Relaxed surfaces of Al4C3 (R-3m)

Miller indices refer to the conventional cell with roughly a = 3.3 Å, c = 25.0 Å. A slab's termination, or an adsorbate's site, needn't be the most stable one. Unless it was free, the lattice is the bulk crystal's, which may come from another functional.

A (11-20) slab (28 Al and 21 C atoms), relaxed in r2SCAN+rVV10:
49
Lattice="5.7652 0 0 1.9217 8.2943 0 0 0 23.9056" pbc="T T F"
C 1.882 2.916 6.844
C 5.805 5.378 6.844
Al 5.755 3.389 6.935
Al 1.932 4.906 6.935
Al 1.642 1.041 7.116
Al 6.045 7.253 7.116
C 0 0 7.222
C 2.883 0 8.619
Al 4.807 1.01 8.63
C 4.786 2.935 8.557
Al 2.865 3.206 8.579
Al 4.822 5.088 8.579
C 2.901 5.359 8.557
Al 2.879 7.284 8.63
C 0 0 10.344
Al 1.9 0.971 10.304
C 1.916 2.894 10.27
Al 5.753 3.256 10.265
Al 1.933 5.038 10.265
C 5.771 5.401 10.27
Al 5.786 7.323 10.304
C 2.883 0 11.953
Al 4.832 0.986 11.953
C 4.805 2.91 11.953
Al 2.876 3.23 11.953
Al 4.811 5.065 11.953
C 2.882 5.384 11.953
Al 2.855 7.308 11.953
C 0 0 13.562
Al 1.9 0.971 13.601
C 1.916 2.894 13.636
Al 5.753 3.256 13.641
Al 1.933 5.038 13.641
C 5.771 5.401 13.636
Al 5.786 7.323 13.601
C 2.883 0 15.286
Al 4.807 1.01 15.275
C 4.786 2.935 15.348
Al 2.865 3.206 15.327
Al 4.822 5.088 15.327
C 2.901 5.359 15.348
Al 2.879 7.284 15.275
C 0 0 16.683
Al 1.642 1.041 16.79
Al 6.045 7.253 16.79
Al 5.755 3.389 16.97
Al 1.932 4.906 16.97
C 1.882 2.916 17.062
C 5.805 5.378 17.062

A (11-20) slab (44 Al and 33 C atoms), relaxed in r2SCAN+rVV10 with the first 21 atoms held:
77
Lattice="5.7652 0 0 1.9217 8.2943 0 0 0 30.5626" pbc="T T F"
C 0 0 13.617
Al 1.922 0.991 13.617
C 1.922 2.901 13.617
Al 5.765 3.237 13.617
Al 1.922 5.057 13.617
C 5.765 5.393 13.617
Al 5.765 7.303 13.617
C 2.883 0 15.281
Al 4.804 0.991 15.281
C 4.804 2.901 15.281
Al 2.883 3.237 15.281
Al 4.804 5.057 15.281
C 2.883 5.393 15.281
Al 2.883 7.303 15.281
C 0 0 16.946
Al 1.922 0.991 16.946
C 1.922 2.901 16.946
Al 5.765 3.237 16.946
Al 1.922 5.057 16.946
C 5.765 5.393 16.946
Al 5.765 7.303 16.946
C 1.881 2.915 6.835
C 5.806 5.38 6.835
Al 5.754 3.389 6.923
Al 1.933 4.905 6.923
Al 1.641 1.042 7.125
Al 6.046 7.252 7.125
C 0 0 7.242
C 4.786 2.936 8.544
C 2.901 5.358 8.544
C 2.883 0 8.628
Al 4.802 1.013 8.638
Al 2.865 3.207 8.57
Al 4.822 5.087 8.57
Al 2.885 7.281 8.638
Al 1.899 0.973 10.312
C 1.916 2.894 10.258
Al 5.755 3.253 10.25
Al 1.932 5.041 10.25
C 5.771 5.401 10.258
Al 5.788 7.322 10.312
C 0 0 10.374
C 4.806 2.908 11.93
Al 2.878 3.237 11.939
Al 4.809 5.057 11.939
C 2.881 5.386 11.93
C 2.883 0 11.968
Al 4.82 0.989 11.967
Al 2.867 7.305 11.967
C 2.883 0 18.595
Al 4.82 0.989 18.596
C 4.806 2.908 18.633
Al 2.878 3.237 18.623
Al 4.809 5.057 18.623
C 2.881 5.386 18.633
Al 2.867 7.305 18.596
C 0 0 20.188
Al 1.899 0.973 20.25
C 1.916 2.894 20.304
Al 5.755 3.253 20.312
Al 1.932 5.041 20.312
C 5.771 5.401 20.304
Al 5.788 7.322 20.25
C 2.883 0 21.935
Al 4.802 1.013 21.925
Al 2.885 7.281 21.925
C 4.786 2.936 22.018
Al 2.865 3.207 21.993
Al 4.822 5.087 21.993
C 2.901 5.358 22.018
C 0 0 23.321
Al 1.641 1.042 23.437
Al 6.046 7.252 23.437
Al 5.754 3.389 23.639
Al 1.933 4.905 23.639
C 1.881 2.915 23.728
C 5.806 5.38 23.728
